Relaxed crystal structures

Cs2Pb2S3 (R32), relaxed in r2SCAN:
{"group": "R32", "cell": {"a": 7.825, "c": 16.772}, "sites": [["Cs", "3a", 0, 0, 0], ["Cs", "3b", 0, 0, 0.5], ["Pb", "6c", 0, 0, 0.257], ["S", "9d", 0.4416, 0, 0]]}

Cs2Pb2S3 (C2), relaxed in r2SCAN:
{"group": "C2", "cell": {"a": 13.617, "b": 7.025, "c": 6.927, "beta": 120.5}, "sites": [["Cs", "2a", 0, 0, 0], ["Cs", "2b", 0, 0.4335, 0.5], ["Pb", "4c", 0.2231, 0.5608, 0.193], ["S", "2a", 0, 0.4939, 0], ["S", "4c", 0.2716, 0.2051, 0.1579]]}

K2Pb2S3 (R32), relaxed in r2SCAN:
{"group": "R32", "cell": {"a": 7.561, "c": 14.936}, "sites": [["K", "3a", 0, 0, 0], ["K", "3b", 0, 0, 0.5], ["Pb", "6c", 0, 0, 0.2461], ["S", "9d", 0.5945, 0, 0]]}

Cs2Pb3S4 (R3), relaxed in r2SCAN:
{"group": "R3", "cell": {"a": 10.562, "c": 11.318}, "sites": [["Cs", "3a", 0, 0, 0.308], ["Cs", "3a", 0, 0, 0.6473], ["S", "3a", 0, 0, -0.0492], ["Pb", "9b", 0.2834, 0.1012, 0.0129], ["S", "9b", 0.2692, 0.9253, 0.1825]]}

Cs2Pb2S3 (Cm), relaxed in r2SCAN:
{"group": "Cm", "cell": {"a": 11.341, "b": 7.742, "c": 8.373, "beta": 132.88}, "sites": [["Cs", "2a", 0.979, 0, 0.955], ["Cs", "2a", 0.472, 0, 0.5621], ["Pb", "2a", 0.904, 0, 0.3493], ["Pb", "2a", 0.4062, 0, 1.0096], ["S", "2a", 0.6985, 0, 0.403], ["S", "4b", 0.2657, 0.2517, 0.0486]]}

Cs2Pb2S3 (R-3m), relaxed in r2SCAN:
{"group": "R-3m", "cell": {"a": 7.8, "c": 16.846}, "sites": [["Cs", "3a", 0, 0, 0], ["Cs", "3b", 0, 0, 0.5], ["Pb", "6c", 0, 0, 0.2547], ["S", "9e", 0.5, 0, 0]]}
